Relaxed structures from a DFT study of an adatom of Cl on free-standing monolayer 2H-WSe2

They can include metastable forms and reference structures, such as a clean host or a free molecule. Learned potentials proposed many of the starting structures, and made any amorphous part.

A slab (ClSe72W36, charge +2, net moment 1 μB), relaxed in r2SCAN+rVV10:
109
Lattice="19.7951 0 0 -9.8975 17.143 0 0 0 19" pbc="T T F"
Se 0.006 1.922 6.838
Se 6.6 1.903 6.841
Se 9.895 1.907 6.842
Se 16.489 1.92 6.837
Se 1.654 4.765 6.842
Se 4.949 4.763 6.84
Se 8.251 4.763 6.84
Se 11.546 4.76 6.84
Se 14.841 4.768 6.845
Se -3.299 7.618 6.841
Se -0.002 7.621 6.842
Se 3.302 7.62 6.841
Se 6.6 7.615 6.842
Se 9.895 7.618 6.84
Se 13.199 7.62 6.841
Se -4.95 10.476 6.841
Se -1.647 10.477 6.842
Se 1.65 10.474 6.842
Se 4.944 10.471 6.844
Se 11.55 10.468 6.845
Se -3.298 13.33 6.843
Se -0.002 13.334 6.843
Se 6.588 13.316 6.84
Se 9.907 13.318 6.838
Se -8.229 16.186 6.838
Se -4.943 16.192 6.842
Se -1.647 16.192 6.841
Se 1.644 16.189 6.843
Se 4.929 16.189 6.84
Se 3.303 1.907 6.852
Se 13.197 1.907 6.85
Se -1.647 4.762 6.853
Se 8.25 10.475 6.85
Se -6.597 13.335 6.853
Se 3.301 13.335 6.851
Se 8.25 16.192 6.917
W 0.084 0.048 8.52
W 6.601 -0.002 8.51
W 9.897 0.002 8.51
W 16.417 0.045 8.521
W 1.647 2.868 8.516
W 4.958 2.862 8.511
W 8.245 2.86 8.508
W 11.543 2.858 8.511
W 14.85 2.868 8.516
W 18.143 2.851 8.519
W 0.01 5.718 8.512
W 3.3 5.717 8.51
W 6.599 5.709 8.508
W 9.9 5.715 8.508
W 13.19 5.718 8.51
W 16.491 5.716 8.512
W -4.945 8.573 8.51
W -1.653 8.573 8.509
W 1.65 8.568 8.51
W 4.951 8.568 8.51
W 8.247 8.568 8.511
W 11.547 8.562 8.51
W -3.3 11.424 8.51
W 0.003 11.429 8.51
W 3.297 11.426 8.512
W 6.589 11.418 8.516
W 9.91 11.425 8.516
W 13.197 11.423 8.512
W 8.248 14.194 8.522
W -4.94 14.291 8.512
W -1.651 14.288 8.51
W 1.646 14.285 8.512
W 4.954 14.288 8.519
W 11.541 14.285 8.519
W -6.588 17.135 8.516
W 3.285 17.139 8.516
Se 8.251 16.192 9.974
Se 0.011 1.936 10.197
Se 3.31 1.911 10.176
Se 6.603 1.904 10.178
Se 9.892 1.907 10.177
Se 13.19 1.911 10.179
Se 16.483 1.934 10.198
Se -1.647 4.77 10.176
Se 1.657 4.772 10.183
Se 4.95 4.765 10.178
Se 8.251 4.763 10.176
Se 11.544 4.762 10.179
Se 14.838 4.775 10.181
Se -3.298 7.62 10.179
Se -0.002 7.623 10.178
Se 3.301 7.62 10.178
Se 6.599 7.612 10.177
Se 9.896 7.616 10.179
Se 13.2 7.62 10.178
Se -4.947 10.475 10.179
Se -1.647 10.477 10.177
Se 1.648 10.472 10.178
Se 4.94 10.465 10.182
Se 8.25 10.467 10.179
Se 11.555 10.462 10.181
Se -6.59 13.331 10.177
Se -3.296 13.329 10.178
Se -0.004 13.333 10.178
Se 3.295 13.33 10.179
Se 6.579 13.304 10.196
Se 9.916 13.306 10.198
Se -8.214 16.184 10.196
Se -4.936 16.191 10.183
Se -1.648 16.192 10.178
Se 1.636 16.187 10.182
Se 4.914 16.187 10.195
Cl 8.256 16.197 12.163

A slab (ClSe72W36, charge +1), relaxed in r2SCAN+rVV10:
109
Lattice="19.7951 0 0 -9.8975 17.143 0 0 0 19" pbc="T T F"
Se 0.008 1.922 6.831
Se 3.302 1.906 6.843
Se 6.6 1.906 6.833
Se 9.896 1.906 6.833
Se 13.195 1.905 6.843
Se 16.488 1.922 6.831
Se -1.649 4.762 6.844
Se 1.654 4.768 6.835
Se 4.951 4.762 6.833
Se 8.248 4.762 6.833
Se 11.545 4.762 6.833
Se 14.842 4.768 6.835
Se -3.299 7.62 6.834
Se 0 7.62 6.834
Se 3.3 7.619 6.835
Se 6.599 7.617 6.833
Se 9.897 7.617 6.833
Se 13.197 7.619 6.834
Se -4.948 10.475 6.834
Se -1.649 10.476 6.835
Se 1.649 10.476 6.834
Se 4.945 10.469 6.836
Se 8.248 10.474 6.844
Se 11.551 10.469 6.835
Se -6.598 13.333 6.844
Se -3.298 13.333 6.834
Se -0.001 13.333 6.835
Se 3.299 13.333 6.845
Se 6.588 13.318 6.832
Se 9.909 13.318 6.832
Se -8.229 16.188 6.831
Se -4.941 16.19 6.835
Se -1.649 16.19 6.835
Se 1.642 16.19 6.835
Se 4.93 16.188 6.832
Se 8.248 16.19 6.901
W 0.076 0.044 8.511
W 6.602 0.003 8.501
W 9.895 0.003 8.501
W 16.42 0.044 8.511
W 1.65 2.871 8.506
W 4.955 2.86 8.502
W 8.248 2.857 8.499
W 11.542 2.86 8.502
W 14.846 2.871 8.506
W 18.146 2.853 8.509
W 0.006 5.718 8.503
W 3.304 5.715 8.501
W 6.599 5.714 8.499
W 9.897 5.714 8.499
W 13.193 5.715 8.501
W 16.491 5.718 8.503
W -4.948 8.571 8.501
W -1.649 8.571 8.5
W 1.649 8.571 8.501
W 4.95 8.567 8.501
W 8.248 8.565 8.502
W 11.546 8.567 8.501
W -3.3 11.429 8.501
W 0.001 11.429 8.501
W 3.299 11.422 8.504
W 6.587 11.421 8.507
W 9.91 11.421 8.507
W 13.198 11.422 8.503
W 8.248 14.199 8.512
W -4.942 14.288 8.503
W -1.649 14.285 8.501
W 1.643 14.288 8.503
W 4.953 14.288 8.509
W 11.544 14.288 8.509
W -6.585 17.136 8.506
W 3.287 17.136 8.507
Se 8.249 16.191 9.962
Se 0.014 1.936 10.183
Se 3.308 1.909 10.167
Se 6.602 1.907 10.168
Se 9.894 1.907 10.168
Se 13.188 1.91 10.167
Se 16.482 1.936 10.183
Se -1.649 4.77 10.166
Se 1.656 4.775 10.171
Se 4.953 4.764 10.168
Se 8.248 4.762 10.165
Se 11.544 4.764 10.168
Se 14.84 4.775 10.171
Se -3.299 7.622 10.168
Se 0 7.622 10.168
Se 3.299 7.619 10.166
Se 6.599 7.615 10.168
Se 9.898 7.615 10.168
Se 13.197 7.619 10.166
Se -4.945 10.474 10.168
Se -1.649 10.476 10.166
Se 1.647 10.474 10.169
Se 4.941 10.463 10.172
Se 8.248 10.466 10.168
Se 11.556 10.463 10.172
Se -6.591 13.329 10.167
Se -3.296 13.331 10.168
Se -0.003 13.331 10.169
Se 3.292 13.329 10.167
Se 6.578 13.306 10.185
Se 9.918 13.306 10.184
Se -8.214 16.186 10.184
Se -4.934 16.189 10.172
Se -1.649 16.191 10.167
Se 1.635 16.189 10.172
Se 4.915 16.187 10.184
Cl 8.253 16.197 12.169

A slab (ClSe72W36, charge +1), relaxed in HSE06:
109
Lattice="19.7233 0 0 -9.8616 17.0809 0 0 0 19" pbc="T T F"
Se 0.009 1.914 6.85
Se 6.576 1.899 6.844
Se 9.861 1.9 6.844
Se 16.428 1.914 6.85
Se 4.933 4.745 6.844
Se 8.218 4.745 6.844
Se 11.504 4.745 6.844
Se 1.648 4.751 6.848
Se 14.789 4.751 6.848
Se -3.287 7.592 6.846
Se 0 7.592 6.846
Se 3.288 7.592 6.846
Se 6.575 7.59 6.844
Se 9.861 7.59 6.844
Se 13.149 7.592 6.846
Se -4.93 10.438 6.846
Se -1.643 10.439 6.846
Se 1.644 10.438 6.846
Se 4.928 10.432 6.848
Se 11.509 10.432 6.848
Se -3.287 13.285 6.846
Se 0 13.285 6.846
Se 6.565 13.27 6.85
Se 9.871 13.27 6.85
Se -8.2 16.132 6.85
Se -4.923 16.132 6.848
Se -1.643 16.132 6.846
Se 1.637 16.132 6.848
Se 4.913 16.132 6.85
Se 3.289 1.899 6.857
Se 13.148 1.899 6.857
Se -1.643 4.743 6.859
Se 8.218 10.437 6.857
Se -6.576 13.286 6.859
Se 3.289 13.286 6.859
Se 8.218 16.132 6.936
W 0.08 0.046 8.531
W 6.578 0.003 8.509
W 9.859 0.003 8.509
W 16.356 0.046 8.531
W 8.218 2.847 8.506
W 18.08 2.841 8.523
W 1.645 2.862 8.518
W 4.937 2.85 8.51
W 11.5 2.85 8.51
W 14.792 2.862 8.518
W 0.006 5.698 8.512
W 3.292 5.695 8.509
W 6.575 5.694 8.506
W 9.862 5.694 8.506
W 13.145 5.695 8.509
W 16.431 5.698 8.512
W -4.93 8.541 8.508
W -1.643 8.54 8.508
W 1.643 8.541 8.508
W 4.932 8.536 8.509
W 8.218 8.534 8.51
W 11.505 8.536 8.509
W -3.288 11.388 8.508
W 0.001 11.388 8.508
W 3.287 11.38 8.512
W 6.562 11.379 8.518
W 9.875 11.379 8.518
W 13.15 11.38 8.512
W 8.218 14.142 8.531
W -4.924 14.237 8.512
W -1.643 14.233 8.508
W 1.637 14.237 8.512
W 4.936 14.237 8.523
W 11.5 14.237 8.523
W -6.56 17.074 8.518
W 3.274 17.074 8.518
Se 8.218 16.132 9.984
Se 0.017 1.935 10.196
Se 3.299 1.904 10.174
Se 6.579 1.9 10.172
Se 9.858 1.9 10.172
Se 13.138 1.904 10.174
Se 16.42 1.935 10.196
Se 4.935 4.748 10.172
Se 8.218 4.745 10.168
Se 11.501 4.747 10.172
Se -1.643 4.755 10.173
Se 1.652 4.761 10.178
Se 14.785 4.76 10.178
Se -3.287 7.596 10.173
Se 0 7.596 10.173
Se 3.287 7.592 10.171
Se 6.575 7.587 10.172
Se 9.862 7.587 10.172
Se 13.149 7.592 10.171
Se -4.927 10.436 10.173
Se -1.643 10.439 10.17
Se 1.64 10.436 10.173
Se 4.922 10.424 10.178
Se 8.218 10.426 10.174
Se 11.515 10.424 10.178
Se -6.565 13.28 10.173
Se -3.283 13.283 10.173
Se -0.003 13.283 10.173
Se 3.279 13.28 10.173
Se 6.551 13.252 10.196
Se 9.886 13.252 10.196
Se -8.177 16.128 10.196
Se -4.913 16.131 10.178
Se -1.643 16.132 10.171
Se 1.627 16.131 10.178
Se 4.891 16.128 10.196
Cl 8.217 16.131 12.156

A slab (ClSe72W36, net moment 1 μB), relaxed in HSE06:
109
Lattice="19.7233 0 0 -9.8616 17.0809 0 0 0 19" pbc="T T F"
Se 0.001 1.9 6.583
Se 3.286 1.898 6.583
Se 6.574 1.898 6.58
Se 9.862 1.898 6.58
Se 13.15 1.897 6.583
Se 16.436 1.901 6.582
Se -1.643 4.744 6.584
Se 1.644 4.746 6.582
Se 4.931 4.745 6.58
Se 8.218 4.745 6.58
Se 11.506 4.745 6.58
Se 14.793 4.746 6.581
Se -3.286 7.591 6.581
Se 0.001 7.591 6.581
Se 3.288 7.592 6.581
Se 6.575 7.592 6.58
Se 9.862 7.592 6.58
Se 13.15 7.592 6.58
Se -4.93 10.438 6.58
Se -1.643 10.438 6.581
Se 1.644 10.438 6.581
Se 4.93 10.438 6.582
Se 8.218 10.44 6.583
Se 11.507 10.438 6.58
Se -6.574 13.285 6.583
Se -3.286 13.285 6.58
Se 0.001 13.285 6.581
Se 3.289 13.285 6.584
Se 6.573 13.284 6.583
Se 9.865 13.284 6.58
Se -8.215 16.131 6.58
Se -4.929 16.131 6.58
Se -1.643 16.132 6.58
Se 1.643 16.131 6.581
Se 4.928 16.131 6.582
Se 8.218 16.132 6.593
W 0.016 0.006 8.248
W 6.575 0 8.241
W 9.861 0 8.242
W 16.421 0.009 8.247
W -1.643 2.845 8.247
W 1.643 2.85 8.244
W 4.932 2.847 8.242
W 8.218 2.847 8.241
W 11.505 2.847 8.242
W 14.793 2.85 8.244
W -3.288 5.694 8.244
W 0.002 5.694 8.244
W 3.288 5.694 8.243
W 6.575 5.694 8.242
W 9.862 5.694 8.241
W 13.149 5.694 8.242
W -4.93 8.541 8.242
W -1.643 8.54 8.243
W 1.644 8.54 8.243
W 4.931 8.54 8.243
W 8.219 8.54 8.242
W 11.506 8.54 8.242
W -6.573 11.386 8.242
W -3.287 11.387 8.242
W 0.001 11.387 8.242
W 3.287 11.386 8.244
W 6.572 11.387 8.245
W 9.866 11.387 8.243
W -8.218 14.235 8.245
W -4.929 14.234 8.242
W -1.643 14.234 8.242
W 1.643 14.234 8.243
W 4.932 14.235 8.247
W 8.221 14.218 8.248
W -6.572 17.078 8.243
W 3.284 17.079 8.244
Se 0.004 1.905 9.912
Se 3.289 1.897 9.904
Se 6.575 1.898 9.903
Se 9.861 1.898 9.903
Se 13.148 1.899 9.905
Se 16.433 1.907 9.911
Se -1.643 4.746 9.906
Se 1.645 4.747 9.906
Se 4.932 4.744 9.904
Se 8.218 4.745 9.903
Se 11.505 4.745 9.903
Se 14.791 4.748 9.906
Se -3.287 7.592 9.905
Se 0 7.592 9.905
Se 3.288 7.591 9.904
Se 6.575 7.591 9.904
Se 9.862 7.591 9.903
Se 13.149 7.592 9.903
Se -4.93 10.438 9.904
Se -1.643 10.438 9.904
Se 1.643 10.438 9.905
Se 4.93 10.436 9.906
Se 8.219 10.438 9.904
Se 11.508 10.436 9.905
Se -6.572 13.284 9.904
Se -3.286 13.285 9.904
Se -0.001 13.285 9.904
Se 3.286 13.284 9.905
Se 6.57 13.279 9.911
Se 9.869 13.278 9.911
Se -8.208 16.13 9.911
Se -4.927 16.131 9.904
Se -1.644 16.132 9.903
Se 1.64 16.131 9.905
Se 4.921 16.13 9.911
Se 8.222 16.13 9.857
Cl 8.454 15.986 12.42

A slab (ClSe72W36, charge -1), relaxed in r2SCAN+rVV10:
109
Lattice="19.7951 0 0 -9.8975 17.143 0 0 0 19" pbc="T T F"
Se -0.009 1.9 6.592
Se 3.297 1.901 6.587
Se 6.598 1.902 6.588
Se 9.899 1.902 6.589
Se 13.2 1.9 6.589
Se 16.505 1.901 6.594
Se -1.65 4.751 6.601
Se 1.644 4.762 6.588
Se 4.947 4.76 6.587
Se 8.249 4.76 6.587
Se 11.55 4.76 6.589
Se 14.851 4.762 6.589
Se -3.297 7.615 6.595
Se -0.003 7.615 6.594
Se 3.296 7.619 6.588
Se 6.597 7.62 6.586
Se 9.899 7.619 6.587
Se 13.2 7.619 6.59
Se -4.947 10.476 6.592
Se -1.649 10.475 6.593
Se 1.648 10.476 6.591
Se 4.946 10.478 6.587
Se 8.248 10.479 6.585
Se 11.549 10.478 6.588
Se -6.599 13.337 6.591
Se -3.299 13.333 6.592
Se 0.001 13.334 6.592
Se 3.301 13.338 6.592
Se 6.596 13.339 6.586
Se 9.901 13.338 6.586
Se -8.256 16.196 6.597
Se -4.952 16.19 6.592
Se -1.649 16.189 6.591
Se 1.655 16.191 6.593
Se 4.959 16.197 6.599
Se 8.248 16.202 6.591
W 1.643 2.853 8.245
W 14.853 2.854 8.247
W 6.598 5.714 8.25
W 8.248 8.573 8.249
W 6.598 11.432 8.249
W 9.898 11.431 8.249
W 8.248 14.294 8.243
W 3.296 0.001 8.257
W 6.598 -0.001 8.254
W 9.899 -0.001 8.255
W 13.201 0 8.259
W 16.507 0.006 8.271
W 19.786 0.006 8.27
W 18.147 2.845 8.273
W 4.947 2.855 8.25
W 8.248 2.855 8.252
W 11.55 2.855 8.252
W -3.298 5.71 8.26
W -0.002 5.711 8.259
W 3.297 5.713 8.25
W 9.899 5.714 8.251
W 13.2 5.714 8.253
W -4.947 8.571 8.256
W -1.649 8.571 8.258
W 1.648 8.571 8.255
W 4.947 8.572 8.251
W 11.549 8.572 8.252
W -6.598 11.43 8.254
W -3.298 11.429 8.256
W 0 11.429 8.256
W 3.298 11.431 8.254
W -8.249 14.288 8.256
W -4.948 14.285 8.256
W -1.649 14.285 8.256
W 1.651 14.286 8.257
W 4.951 14.289 8.257
Se 0 1.903 9.946
Se 3.292 1.907 9.917
Se 6.596 1.905 9.917
Se 9.9 1.905 9.918
Se 13.206 1.907 9.919
Se 16.499 1.903 9.947
Se -1.649 4.754 9.931
Se 1.648 4.753 9.917
Se 4.947 4.761 9.914
Se 8.248 4.762 9.915
Se 11.549 4.761 9.916
Se 14.848 4.754 9.919
Se -3.299 7.616 9.922
Se 0 7.616 9.922
Se 3.299 7.616 9.917
Se 6.598 7.62 9.914
Se 9.897 7.62 9.915
Se 13.197 7.618 9.918
Se -4.95 10.476 9.92
Se -1.649 10.476 9.922
Se 1.651 10.476 9.919
Se 4.951 10.479 9.916
Se 8.248 10.479 9.913
Se 11.545 10.479 9.916
Se -6.6 13.335 9.92
Se -3.299 13.334 9.921
Se 0.001 13.334 9.921
Se 3.302 13.335 9.92
Se 6.606 13.339 9.915
Se 9.892 13.339 9.915
Se -8.253 16.194 9.927
Se -4.951 16.192 9.92
Se -1.65 16.191 9.919
Se 1.653 16.192 9.921
Se 4.956 16.193 9.929
Se 8.249 16.192 9.944
Cl 18.158 0.945 12.415

A slab (ClSe72W36, charge -1), relaxed in r2SCAN+rVV10:
109
Lattice="19.7951 0 0 -9.8975 17.143 0 0 0 19" pbc="T T F"
Se 0 1.899 6.523
Se 3.294 1.901 6.533
Se 6.597 1.903 6.532
Se 9.898 1.903 6.534
Se 13.199 1.903 6.532
Se 16.502 1.902 6.533
Se -1.648 4.758 6.532
Se 1.648 4.758 6.532
Se 4.947 4.761 6.532
Se 8.247 4.761 6.534
Se 11.549 4.761 6.534
Se 14.849 4.761 6.533
Se -3.298 7.618 6.534
Se 0 7.618 6.533
Se 3.299 7.618 6.533
Se 6.598 7.62 6.534
Se 9.898 7.62 6.534
Se 13.198 7.619 6.534
Se -4.949 10.477 6.534
Se -1.649 10.476 6.533
Se 1.65 10.476 6.533
Se 4.95 10.477 6.534
Se 8.248 10.479 6.533
Se 11.548 10.479 6.533
Se -6.6 13.336 6.532
Se -3.3 13.333 6.533
Se 0 13.333 6.533
Se 3.3 13.334 6.532
Se 6.601 13.336 6.532
Se 9.898 13.339 6.534
Se -8.253 16.193 6.523
Se -4.952 16.19 6.532
Se -1.65 16.19 6.533
Se 1.651 16.19 6.533
Se 4.953 16.191 6.532
Se 8.253 16.193 6.523
W 0 0 8.201
W 6.596 -0.001 8.197
W 13.2 -0.001 8.197
W -1.638 2.851 8.194
W 1.639 2.851 8.194
W 4.946 2.855 8.194
W 8.247 2.855 8.197
W 11.549 2.855 8.197
W 14.85 2.855 8.195
W -3.296 5.712 8.197
W 0 5.713 8.196
W 3.297 5.712 8.197
W 6.596 5.713 8.197
W 9.898 5.714 8.198
W 13.199 5.713 8.198
W -4.947 8.572 8.198
W -1.648 8.571 8.198
W 1.649 8.571 8.197
W 4.948 8.572 8.198
W 8.248 8.573 8.197
W 11.548 8.574 8.198
W -6.599 11.431 8.198
W -3.298 11.429 8.198
W 0 11.428 8.197
W 3.299 11.429 8.197
W 6.599 11.431 8.197
W 9.898 11.432 8.196
W -8.247 14.298 8.195
W -4.949 14.286 8.196
W -1.65 14.285 8.197
W 1.651 14.285 8.197
W 4.95 14.286 8.196
W 8.248 14.298 8.194
W -6.609 17.136 8.194
W 0 17.141 8.197
W 6.61 17.136 8.194
Se 0.001 1.889 9.88
Se 3.29 1.899 9.861
Se 6.594 1.903 9.861
Se 9.898 1.904 9.861
Se 13.202 1.903 9.861
Se 16.506 1.899 9.861
Se -1.645 4.753 9.862
Se 1.646 4.753 9.861
Se 4.945 4.758 9.861
Se 8.247 4.761 9.861
Se 11.549 4.761 9.861
Se 14.85 4.758 9.861
Se -3.297 7.616 9.862
Se 0.001 7.616 9.862
Se 3.298 7.616 9.862
Se 6.598 7.619 9.861
Se 9.898 7.62 9.862
Se 13.198 7.619 9.862
Se -4.949 10.478 9.862
Se -1.649 10.476 9.862
Se 1.65 10.476 9.862
Se 4.95 10.478 9.862
Se 8.25 10.481 9.862
Se 11.546 10.481 9.862
Se -6.603 13.341 9.862
Se -3.301 13.335 9.862
Se 0.001 13.333 9.862
Se 3.302 13.335 9.862
Se 6.604 13.341 9.861
Se 9.898 13.344 9.861
Se -8.261 16.198 9.88
Se -4.957 16.191 9.861
Se -1.652 16.19 9.861
Se 1.653 16.19 9.861
Se 4.958 16.191 9.861
Se 8.262 16.198 9.88
Cl 9.891 17.139 12.477

A slab (ClSe72W36, charge -1), relaxed in HSE06:
109
Lattice="19.7233 0 0 -9.8616 17.0809 0 0 0 19" pbc="T T F"
Se -0.009 1.892 6.584
Se 3.285 1.893 6.58
Se 6.574 1.895 6.582
Se 9.863 1.895 6.582
Se 13.151 1.893 6.579
Se 16.446 1.892 6.584
Se -1.643 4.734 6.59
Se 1.639 4.745 6.579
Se 4.929 4.743 6.58
Se 8.218 4.743 6.581
Se 11.507 4.743 6.58
Se 14.798 4.745 6.579
Se -3.284 7.589 6.586
Se -0.002 7.589 6.586
Se 3.285 7.592 6.582
Se 6.573 7.592 6.581
Se 9.863 7.592 6.581
Se 13.152 7.592 6.582
Se -4.929 10.439 6.586
Se -1.643 10.438 6.587
Se 1.643 10.439 6.586
Se 4.929 10.44 6.583
Se 8.218 10.441 6.581
Se 11.507 10.44 6.582
Se -6.575 13.288 6.586
Se -3.287 13.285 6.587
Se 0.001 13.285 6.587
Se 3.288 13.288 6.586
Se 6.572 13.289 6.58
Se 9.864 13.289 6.58
Se -8.227 16.137 6.591
Se -4.934 16.131 6.586
Se -1.643 16.13 6.586
Se 1.647 16.131 6.586
Se 4.94 16.137 6.591
Se 8.218 16.143 6.584
W 3.284 0 8.246
W 6.573 -0.001 8.245
W 9.863 -0.001 8.245
W 13.152 0 8.246
W 1.636 2.842 8.234
W 4.929 2.845 8.24
W 8.218 2.845 8.242
W 11.508 2.845 8.24
W 14.8 2.843 8.234
W -3.286 5.691 8.246
W -0.001 5.691 8.246
W 3.285 5.692 8.24
W 6.574 5.693 8.24
W 9.863 5.693 8.24
W 13.152 5.692 8.24
W -4.929 8.54 8.245
W -1.643 8.54 8.247
W 1.642 8.54 8.245
W 4.93 8.541 8.242
W 8.218 8.541 8.241
W 11.507 8.541 8.242
W -6.574 11.389 8.245
W -3.287 11.387 8.248
W 0 11.387 8.248
W 3.287 11.389 8.245
W 6.575 11.39 8.241
W 9.862 11.39 8.241
W -8.219 14.236 8.246
W -4.931 14.234 8.248
W -1.643 14.234 8.248
W 1.644 14.234 8.247
W 4.933 14.236 8.246
W 8.218 14.243 8.234
W 16.446 0.005 8.259
W 19.714 0.006 8.259
W 18.08 2.835 8.259
Se -0.002 1.897 9.931
Se 3.278 1.9 9.902
Se 6.572 1.899 9.903
Se 9.865 1.899 9.903
Se 13.158 1.9 9.902
Se 16.439 1.897 9.93
Se -1.643 4.738 9.913
Se 1.641 4.735 9.902
Se 4.929 4.743 9.9
Se 8.218 4.745 9.901
Se 11.508 4.743 9.9
Se 14.795 4.735 9.902
Se -3.287 7.587 9.907
Se 0 7.588 9.907
Se 3.287 7.588 9.903
Se 6.575 7.591 9.901
Se 9.862 7.591 9.901
Se 13.15 7.588 9.903
Se -4.932 10.437 9.907
Se -1.643 10.437 9.909
Se 1.645 10.437 9.907
Se 4.933 10.44 9.903
Se 8.218 10.441 9.901
Se 11.503 10.44 9.904
Se -6.577 13.287 9.907
Se -3.288 13.285 9.909
Se 0.001 13.285 9.909
Se 3.291 13.287 9.907
Se 6.581 13.292 9.903
Se 9.855 13.292 9.903
Se -8.223 16.135 9.913
Se -4.934 16.134 9.907
Se -1.643 16.133 9.907
Se 1.647 16.134 9.907
Se 4.937 16.135 9.913
Se 8.218 16.135 9.931
Cl 18.083 0.954 12.421

A slab (ClSe72W36, charge -1), relaxed in HSE06:
109
Lattice="19.7233 0 0 -9.8616 17.0809 0 0 0 19" pbc="T T F"
Se 0 1.892 6.512
Se 3.282 1.895 6.52
Se 6.573 1.896 6.52
Se 9.862 1.897 6.522
Se 13.151 1.896 6.52
Se 16.441 1.895 6.52
Se -1.641 4.741 6.52
Se 1.642 4.741 6.52
Se 4.929 4.744 6.521
Se 8.217 4.744 6.522
Se 11.506 4.744 6.522
Se 14.795 4.744 6.52
Se -3.286 7.591 6.522
Se 0 7.591 6.521
Se 3.286 7.591 6.522
Se 6.574 7.592 6.522
Se 9.862 7.592 6.522
Se 13.15 7.592 6.522
Se -4.931 10.44 6.522
Se -1.643 10.438 6.522
Se 1.644 10.438 6.523
Se 4.931 10.44 6.522
Se 8.218 10.441 6.52
Se 11.506 10.44 6.52
Se -6.576 13.288 6.52
Se -3.287 13.285 6.521
Se 0 13.285 6.523
Se 3.288 13.285 6.521
Se 6.577 13.288 6.52
Se 9.862 13.291 6.52
Se -8.223 16.135 6.512
Se -4.934 16.132 6.52
Se -1.645 16.131 6.522
Se 1.645 16.131 6.522
Se 4.935 16.132 6.52
Se 8.223 16.135 6.512
W 0 0 8.187
W 6.572 -0.001 8.181
W 9.862 -0.001 8.183
W 13.152 -0.001 8.181
W -1.633 2.841 8.179
W 1.633 2.841 8.179
W 4.928 2.845 8.179
W 8.217 2.845 8.182
W 11.507 2.845 8.182
W 14.795 2.845 8.179
W -3.285 5.691 8.181
W 0 5.693 8.18
W 3.285 5.691 8.181
W 6.573 5.693 8.182
W 9.862 5.694 8.182
W 13.151 5.693 8.182
W -4.929 8.541 8.182
W -1.643 8.54 8.183
W 1.643 8.54 8.183
W 4.93 8.541 8.183
W 8.218 8.542 8.182
W 11.506 8.542 8.182
W -6.575 11.39 8.181
W -3.287 11.388 8.183
W 0 11.387 8.183
W 3.287 11.388 8.183
W 6.576 11.39 8.181
W 9.862 11.39 8.179
W -8.218 14.246 8.178
W -4.931 14.234 8.18
W -1.644 14.233 8.183
W 1.644 14.233 8.183
W 4.932 14.234 8.181
W 8.218 14.246 8.179
W -6.584 17.075 8.178
W 6.585 17.075 8.179
Se 3.279 1.893 9.841
Se 6.569 1.897 9.842
Se 9.862 1.897 9.843
Se 13.154 1.897 9.842
Se 16.445 1.893 9.841
Se -1.639 4.736 9.842
Se 1.64 4.736 9.842
Se 4.928 4.741 9.842
Se 8.217 4.744 9.842
Se 11.507 4.744 9.842
Se 14.796 4.741 9.842
Se -3.286 7.589 9.843
Se 0 7.588 9.843
Se 3.286 7.589 9.843
Se 6.574 7.592 9.843
Se 9.862 7.593 9.842
Se 13.15 7.592 9.842
Se -4.932 10.441 9.843
Se -1.644 10.438 9.844
Se 1.644 10.438 9.844
Se 4.933 10.441 9.843
Se 8.22 10.443 9.842
Se 11.504 10.443 9.842
Se -6.579 13.293 9.842
Se -3.29 13.287 9.843
Se 0 13.286 9.844
Se 3.29 13.287 9.844
Se 6.58 13.293 9.842
Se 9.862 13.295 9.841
Se -4.94 16.132 9.842
Se -1.646 16.132 9.843
Se 1.647 16.132 9.843
Se 4.94 16.133 9.842
Se 0 1.882 9.862
Se -8.231 16.14 9.861
Se 8.232 16.14 9.861
Cl 0 0 12.488
